Relaxed crystal structures

NaGeTe2 (P-1), relaxed in r2SCAN+rVV10:
{"group": "P-1", "cell": {"a": 7.572, "b": 9.58, "c": 11.763, "alpha": 74.48, "beta": 78.31, "gamma": 71.47}, "sites": [["Na", "1a", 0, 0, 0], ["Na", "1f", 0.5, 0, 0.5], ["Na", "2i", 0.0083, 0.3456, 0.686], ["Na", "2i", 0.4734, 0.322, 0.1762], ["Ge", "2i", 0.0313, 0.0449, 0.2979], ["Ge", "2i", 0.0432, 0.7471, 0.5995], ["Ge", "2i", 0.065, 0.6079, 0.9484], ["Te", "2i", 0.2336, 0.3287, 0.4275], ["Te", "2i", 0.229, 0.1563, 0.1023], ["Te", "2i", 0.2495, 0.0062, 0.7496], ["Te", "2i", 0.2614, 0.6622, 0.0729], ["Te", "2i", 0.2577, 0.5318, 0.7465], ["Te", "2i", 0.2783, 0.8072, 0.4049]]}
